Relaxed crystal structures

FeVO4·H2O (P-1), relaxed in r2SCAN+U:
{"group": "P-1", "cell": {"a": 5.478, "b": 5.654, "c": 6.654, "alpha": 100.65, "beta": 95.08, "gamma": 107.22}, "sites": [["Fe", "2i", 0.1354, 0.2206, 0.2006], ["V", "2i", 0.2407, 0.3772, 0.7454], ["O", "2i", 0.1192, 0.2631, 0.4956], ["O", "2i", 0.1237, 0.1365, 0.8811], ["O", "2i", 0.1457, 0.6334, 0.8353], ["O", "2i", 0.4095, 0.0344, 0.237], ["O", "2i", 0.4276, 0.5294, 0.2221], ["H", "2i", 0.3709, 0.8507, 0.2063], ["H", "2i", 0.4206, 0.8892, 0.8003]]}

GeVO(PO4) (P-1), relaxed in r2SCAN+U:
{"group": "P-1", "cell": {"a": 5.238, "b": 6.529, "c": 6.826, "alpha": 112.48, "beta": 107.46, "gamma": 95.79}, "sites": [["Ge", "2i", 0.1555, 0.274, 0.0178], ["V", "2i", 0.3366, 0.8597, 0.7437], ["P", "2i", 0.3289, 0.3081, 0.6063], ["O", "2i", 0.0681, 0.2722, 0.4109], ["O", "2i", 0.274, 0.1689, 0.7372], ["O", "2i", 0.2782, 0.0208, 0.0372], ["O", "2i", 0.4369, 0.7585, 0.4727], ["O", "2i", 0.4216, 0.5654, 0.7828]]}

GeVO(PO4) (P21/c), relaxed in r2SCAN+U:
{"group": "P2_1/n", "cell": {"a": 7.023, "b": 8.956, "c": 6.566, "beta": 114.83}, "sites": [["Ge", "4e", 0.2896, 0.2081, 0.0384], ["V", "2c", 0.5, 0, 0.5], ["V", "2d", 0, 0, 0.5], ["P", "4e", 0.7395, 0.1785, -0.0042], ["O", "4e", 0.7557, 0.0867, 0.5144], ["O", "4e", 0.8984, 0.0851, 0.1829], ["O", "4e", 0.5801, 0.083, 0.8094], ["O", "4e", 0.3559, 0.2157, 0.3931], ["O", "4e", 0.1137, 0.2206, 0.5933]]}
